Relaxed point defects in FeSn (P6/mmm)

Each is one defect in a periodic cell, named by the atoms that it adds and removes. Nearby atoms may have rearranged, and its site needn't be the most stable one. Unless it was free, the lattice is the bulk crystal's, which may come from another functional.

One interstitial H atom (Fe18HSn18, net moment 42.2 μB), relaxed in r2SCAN with the lattice free:
37
Lattice="0 0 -8.9965 0 -9.1923 0 -7.9607 4.5961 0" pbc="T T T"
Sn -7.937 -4.587 -8.985
Fe -6.61 -2.289 -8.986
Sn -5.283 0.009 -8.985
Fe -2.629 0.009 -8.986
Fe -6.61 2.307 -8.986
Sn -2.629 -7.629 -6.749
Sn -5.264 -6.108 -6.749
Sn -5.264 -3.065 -6.749
Sn -7.955 -1.512 -6.749
Sn -2.629 -1.544 -6.749
Sn -7.955 1.531 -6.749
Fe -3.959 -6.889 -4.497
Fe -1.3 -6.889 -4.497
Sn -7.937 -4.587 -4.512
Fe -5.288 -4.587 -4.497
Fe -6.61 -2.289 -4.511
Fe -3.959 -2.285 -4.497
Fe -1.3 -2.285 -4.497
Fe -7.932 0.009 -4.497
Sn -5.283 0.009 -4.512
Fe -2.629 0.009 -4.511
Fe -6.61 2.307 -4.511
Sn -2.629 -4.587 -4.188
Sn -2.629 -7.672 -2.25
Sn -5.301 -6.129 -2.25
H -2.629 -4.587 -2.25
Sn -5.301 -3.044 -2.25
Sn -7.919 -1.533 -2.25
Sn -2.629 -1.502 -2.25
Sn -7.919 1.552 -2.25
Sn -2.629 -4.587 -0.313
Fe -3.959 -6.889 -0.004
Fe -1.3 -6.889 -0.004
Fe -5.288 -4.587 -0.004
Fe -3.959 -2.285 -0.004
Fe -1.3 -2.285 -0.004
Fe -7.932 0.009 -0.004
